Relaxed surfaces of ZrSi2 (Cmcm)

Miller indices refer to the conventional cell with roughly a = 3.7 Å, b = 14.7 Å, c = 3.7 Å. A slab's termination, or an adsorbate's site, needn't be the most stable one. Unless it was free, the lattice is the bulk crystal's, which may come from another functional.

A (010) slab with Si4 beyond the crystal's formula (Si8Zr2), relaxed in r2SCAN:
10
Lattice="3.6664 0 0 0 3.6873 0 0 0 26.7188" pbc="T T F"
Si 2.75 0 7.97
Si 0.917 0 9.651
Si 2.75 1.844 9.652
Zr 0.917 1.844 11.79
Si 2.75 0 12.594
Si 0.917 0 14.125
Zr 2.75 1.844 14.929
Si 2.75 0 17.068
Si 0.917 1.844 17.067
Si 0.917 0 18.748

A (010) slab with Zr beyond the crystal's formula (Si14Zr8), relaxed in r2SCAN:
22
Lattice="3.6664 0 0 0 7.3745 0 0 0 29.877" pbc="T T F"
Si 2.75 5.527 8.338
Zr 0.917 3.797 9.721
Zr 0.917 7.259 9.722
Si 2.75 1.841 10.176
Si 2.75 5.526 10.649
Si 0.917 1.844 11.8
Si 0.917 5.529 12.09
Zr 2.75 0.04 12.784
Zr 2.75 3.646 12.794
Si 0.917 0.005 14.925
Si 0.917 3.682 14.936
Si 2.75 5.537 14.941
Si 2.75 1.839 14.952
Zr 0.917 1.804 17.093
Zr 0.917 5.572 17.083
Si 2.75 3.689 17.787
Si 2.75 -0.001 18.077
Si 0.917 3.692 19.228
Si 0.917 0.003 19.701
Zr 2.75 1.959 20.155
Zr 2.75 5.421 20.157
Si 0.917 3.691 21.539
